Relaxed surfaces of Ti12Mn12N5 (F-43m)

Miller indices refer to the conventional cell with roughly a = 11.4 Å. A slab's termination, or an adsorbate's site, needn't be the most stable one. Unless it was free, the lattice is the bulk crystal's, which may come from another functional.

A (111) slab (24 Mn, 10 N and 24 Ti atoms, net moment 15.4 μB), relaxed in r2SCAN with the first 22 atoms held:
58
Lattice="8.0542 0 0 -4.0271 6.9752 0 0 0 26.2959" pbc="T T F"
N 0 0 11.18
Ti -1.473 3.799 11.621
Ti 1.473 3.799 11.621
Ti 0 6.351 11.621
Mn 4.027 2.325 12.027
N 0 2.401 12.029
N -1.948 5.775 12.029
N 1.948 5.775 12.029
Ti 1.457 0.841 12.37
Ti 6.598 0.841 12.37
Ti 4.027 5.293 12.37
Mn 4.027 0.791 13.926
Mn 2.699 3.092 13.926
Mn 5.355 3.092 13.926
Ti 0 2.949 14.027
Ti -1.473 5.501 14.027
Ti 1.473 5.501 14.027
Mn 0 0 14.539
N 0 4.65 15.21
Mn 2.034 1.174 15.282
Mn 6.021 1.174 15.282
Mn 4.027 4.627 15.282
Mn 0 3.074 7.2
Mn -1.365 5.438 7.2
Mn 1.365 5.438 7.2
Ti 1.503 0.868 7.687
Ti 6.552 0.868 7.687
Ti 4.027 5.24 7.687
Mn 4.027 2.325 7.811
N 0 0 8.629
Mn -1.948 3.526 8.708
Mn 1.948 3.526 8.708
Mn 0 6.899 8.708
Mn 0 4.65 9.512
Mn 2.742 1.583 9.993
Mn 5.312 1.583 9.993
Ti 0 1.705 10.017
Mn 4.027 3.809 9.993
Ti -2.55 6.123 10.017
Ti 2.55 6.123 10.017
Mn 4.027 2.325 16.107
Ti -1.47 3.802 16.503
Ti 1.47 3.802 16.503
Ti 0 6.347 16.503
Mn 0 1.5 16.667
Mn -2.728 6.225 16.667
Mn 2.728 6.225 16.667
N 0 4.65 17.74
Ti 2.568 1.483 18.141
Ti 5.486 1.483 18.141
Ti 4.027 4.01 18.141
N 4.027 0.12 18.668
N 2.118 3.427 18.668
N 5.937 3.427 18.668
Mn 0 0 18.753
Ti 0 2.959 18.8
Ti -1.465 5.496 18.8
Ti 1.465 5.496 18.8

A (110) slab (36 Mn, 15 N and 36 Ti atoms, net moment 23.9 μB), relaxed in r2SCAN with the first 29 atoms held:
87
Lattice="8.0542 0 0 0 11.3904 0 0 0 25.4967" pbc="T T F"
Ti 0 0.764 11.377
Mn 2.699 0.939 11.377
Mn 5.355 0.939 11.377
Ti 4.027 3.635 11.377
N 1.948 4.225 11.377
N 6.106 4.225 11.377
Ti 0 4.931 11.377
N 4.027 5.695 11.377
Mn 1.285 7.634 11.377
Mn 6.77 7.634 11.377
Ti 4.027 7.755 11.377
Mn 2.034 9.981 11.377
Mn 6.021 9.981 11.377
Mn 0 9.451 12.662
Mn 4.027 10.451 12.705
Ti 2.571 5.695 12.834
Ti 5.484 5.695 12.834
Ti 1.473 2.848 12.85
Ti 6.581 2.848 12.85
N 0 1.47 13.325
Mn 4.027 1.41 13.371
Mn 0 7.105 13.411
N 4.027 7.165 13.456
Ti 1.457 0 13.948
Ti 6.598 0 13.948
Ti 2.554 8.543 13.931
Ti 5.5 8.543 13.931
Mn 4.027 3.756 14.12
Mn 0 4.756 14.076
Mn 2.717 1.859 7.226
Mn 5.338 1.859 7.226
Mn 1.364 6.698 7.16
Mn 6.69 6.698 7.16
N 0 0.114 7.311
Mn 1.975 4.262 7.274
Mn 6.079 4.262 7.274
Ti 0 9.604 7.37
Ti 0 1.999 7.492
N 2.115 9.869 7.543
N 5.939 9.869 7.543
Ti 4.027 10.51 7.452
Ti 4.027 6.393 7.553
Mn 4.027 3.825 8.589
Mn 0 4.731 8.637
Ti 1.478 0.02 8.798
Ti 6.576 0.02 8.798
Ti 2.53 8.531 8.852
Ti 5.524 8.531 8.852
Mn 4.027 1.454 9.315
Mn 0 7.107 9.257
N 4.027 7.159 9.336
N 0 1.474 9.467
Ti 1.486 2.867 9.914
Ti 6.568 2.867 9.914
Ti 2.555 5.677 9.939
Ti 5.499 5.677 9.939
Mn 0 9.485 10.081
Mn 4.027 10.491 10.081
Mn 1.996 4.258 15.329
Mn 6.058 4.258 15.329
Ti 0 2.064 15.358
Ti 4.027 6.422 15.35
Ti 0 9.32 15.392
N 2.076 9.915 15.413
N 5.978 9.915 15.413
Ti 4.027 10.607 15.412
N 0 11.387 15.406
Mn 2.728 1.94 15.474
Mn 5.326 1.94 15.474
Mn 1.334 6.595 15.458
Mn 6.72 6.595 15.458
Mn 4.027 3.802 16.803
Mn 0 4.755 16.819
Ti 2.586 8.541 16.848
Ti 5.468 8.541 16.848
Ti 1.436 11.376 16.848
Ti 6.618 11.376 16.848
Mn 0 7.224 17.423
Mn 4.027 1.331 17.461
N 4.027 7.179 17.46
N 0 1.424 17.574
Ti 1.491 2.772 17.711
Ti 6.563 2.772 17.711
Ti 2.542 5.755 17.701
Ti 5.512 5.755 17.701
Mn 0 9.463 18.325
Mn 4.027 10.472 18.277

A (311) slab (36 Mn, 15 N and 36 Ti atoms, net moment 23.7 μB), relaxed in r2SCAN with the first 32 atoms held:
87
Lattice="8.0542 0 0 -4.0271 13.3564 0 0 0 25.9937" pbc="T T F"
Ti -2.571 12.039 11.597
Ti 2.571 12.039 11.597
Mn 4.027 7.725 11.707
Mn 4.027 2.441 11.81
N 0 2.508 11.775
Mn -1.993 9.113 11.776
Mn 1.993 9.113 11.776
Mn 0 10.515 11.917
Ti -1.473 6.19 11.988
Ti 1.473 6.19 11.988
N 0 0 12.218
Ti 1.457 1.318 12.839
Ti 6.598 1.318 12.839
Mn 4.027 10.049 12.803
Ti 0 13.031 12.909
Mn 2.699 4.043 13.086
Mn 5.355 4.043 13.086
Ti 0 3.968 13.244
N 0 6.031 13.436
Mn 4.027 6.047 13.511
N -1.948 12.729 13.548
N 1.948 12.729 13.548
Ti 0 8.164 13.789
Mn 2.742 8.112 13.899
Mn 5.312 8.112 13.899
Ti 4.027 12.478 14.082
Mn 4.027 2.041 14.219
Ti -1.473 10.81 14.166
Ti 1.473 10.81 14.166
Ti -1.457 5.968 15.032
Ti 1.457 5.968 15.032
Mn 0 1.654 15.142
Mn 0 0.803 7.092
Mn 4.027 0.439 8.056
Mn 1.915 1.906 8.341
Mn 6.139 1.906 8.341
Ti 2.575 4.796 8.335
Ti 5.479 4.796 8.335
Mn 0 8.056 8.272
Mn 0 3.363 8.36
N 4.027 6.219 8.561
Ti -2.549 12.381 8.717
Ti 2.549 12.381 8.717
Mn 4.027 2.876 9.277
Ti 0 5.688 9.548
Ti 2.58 7.342 9.495
Ti 5.474 7.342 9.495
Mn -1.363 10.017 9.523
Mn 1.363 10.017 9.523
Ti 4.027 10.054 9.995
N 4.027 12.117 9.977
N 1.986 5.46 10.141
N 6.068 5.46 10.141
Mn 0 12.107 10.059
Mn 2.733 0.837 10.369
Mn 5.321 0.837 10.369
Ti 0 0.922 10.389
Ti 4.027 5.2 10.729
Ti 1.474 3.516 10.752
Ti 6.58 3.516 10.752
Mn 0 8.13 10.757
Mn 2.003 3.036 15.203
Mn 6.051 3.036 15.203
N 0 9.798 15.24
Mn 4.027 4.466 15.317
Mn 4.027 9.641 15.328
Ti 2.536 0.143 15.413
Ti 5.518 0.143 15.413
N 0 7.292 15.668
Ti -1.48 8.59 16.241
Ti 1.48 8.59 16.241
Mn 0 4.056 16.33
Ti 4.027 7.043 16.316
Mn -2.712 11.198 16.623
Mn 2.712 11.198 16.623
Ti 0 11.351 16.574
N 0 13.339 16.753
Mn 4.027 13.306 16.902
Ti 4.027 2.05 17.089
N 2.13 6.77 17.068
N 5.925 6.77 17.068
Mn 1.324 2.072 17.432
Mn 6.731 2.072 17.432
Ti 2.523 4.811 17.435
Ti 5.531 4.811 17.435
Ti 0 6.407 17.433
N 4.027 3.752 18.052

A (331) slab (48 Mn, 20 N and 48 Ti atoms, net moment 28.6 μB), relaxed in r2SCAN with the first 44 atoms held:
116
Lattice="8.0542 0 0 4.0271 17.5538 0 0 0 26.1509" pbc="T T F"
Mn 8.054 9.828 10.99
Ti 8.054 12.754 11.62
Mn 5.355 12.925 11.58
Mn 10.753 12.925 11.58
Ti 2.571 6.133 11.684
Ti 5.484 6.133 11.684
Ti 1.457 0.334 11.907
Ti 6.598 0.334 11.907
Mn 4.027 1.839 12.145
Mn 6.021 10.638 12.119
Mn 10.088 10.638 12.119
N 8.054 1.908 12.175
Ti 1.473 3.358 12.321
Ti 6.581 3.358 12.321
Ti 4.027 8.472 12.63
Ti 6.581 15.12 12.576
Ti 9.528 15.12 12.576
Mn 6.77 8.355 12.657
Mn 9.339 8.355 12.657
N 4.027 6.467 13.102
Ti 8.054 5.724 13.277
Mn 4.027 11.401 13.304
Mn 8.054 17.259 13.331
N 1.948 5.036 13.439
N 6.106 5.036 13.439
Mn 4.027 13.84 13.412
N 8.054 13.888 13.354
Mn 8.054 10.418 13.491
Ti 4.027 4.462 13.575
Mn 4.027 16.295 13.603
Ti 8.054 1.667 14.233
Mn 2.699 1.838 14.193
Mn 5.355 1.838 14.193
Ti 6.598 12.6 14.298
Ti 9.511 12.6 14.298
Ti 2.571 6.801 14.52
Ti 5.484 6.801 14.52
Mn 6.061 17.106 14.732
Mn 10.048 17.106 14.732
Mn 8.054 8.306 14.758
N 4.027 8.375 14.789
Ti 2.554 9.825 14.934
Ti 5.5 9.825 14.934
Ti 8.054 14.939 15.243
Ti 1.465 1.981 7.614
Ti 6.589 1.981 7.614
Mn 8.054 4.189 7.941
Mn 4.027 0.533 8.114
N 8.054 0.727 8.061
Mn 4.027 3.324 8.183
Mn 6.684 6.509 8.838
Mn 9.425 6.509 8.838
Ti 5.441 17.176 9.137
Ti 10.667 17.176 9.137
Ti 4.027 6.211 9.209
N 8.054 12.993 9.442
Mn 4.027 13.26 9.351
Mn 1.948 4.14 9.498
Mn 6.106 4.14 9.498
Ti 6.58 11.537 9.531
Ti 9.529 11.537 9.531
Ti 6.647 14.446 9.82
Ti 9.461 14.446 9.82
Mn 2.731 1.832 9.915
Mn 5.323 1.832 9.915
Ti 8.054 1.991 10.045
Ti 2.482 8.664 10.14
Ti 5.573 8.664 10.14
Mn 4.027 10.897 10.545
N 4.027 17.516 10.508
Mn 8.054 4.908 10.673
N 4.027 7.481 10.713
Ti 8.054 16.844 10.697
Mn 4.027 3.939 10.774
Mn 8.054 7.309 10.802
N 6.117 16.109 10.816
N 9.991 16.109 10.816
Ti 4.027 15.517 11.044
Ti 1.496 4.035 15.172
Ti 6.559 4.035 15.172
Mn 5.324 14.789 15.274
Mn 10.785 14.789 15.274
N 8.054 12.912 15.722
Mn 4.027 0.269 15.874
N 8.054 2.779 15.94
Ti 4.027 12.095 15.906
Mn 8.054 6.156 15.999
Mn 4.027 2.753 16.095
Ti 8.054 10.896 16.134
N 5.966 11.46 16.118
N 10.143 11.46 16.118
Mn 4.027 16.877 16.132
Mn 4.027 5.231 16.266
Ti 4.027 7.997 16.694
Ti 1.487 1.46 16.927
Ti 6.568 1.46 16.927
Mn 6.74 8.382 16.97
Mn 9.368 8.382 16.97
Ti 6.585 13.252 17.032
Ti 9.523 13.252 17.032
Mn 1.987 5.964 17.331
Mn 6.067 5.964 17.331
Ti 6.567 16.167 17.421
Ti 9.542 16.167 17.421
Mn 4.027 14.603 17.464
N 8.054 14.764 17.493
Ti 8.054 3.727 17.714
Mn 2.73 3.68 18.063
Mn 5.324 3.68 18.063
N 8.054 1.896 18.337
Ti 4.027 0.908 18.396
N 2.153 0.154 18.523
N 5.901 0.154 18.523
Ti 8.054 0.067 18.707
Mn 8.054 6.543 18.762
Mn 4.027 5.996 18.884
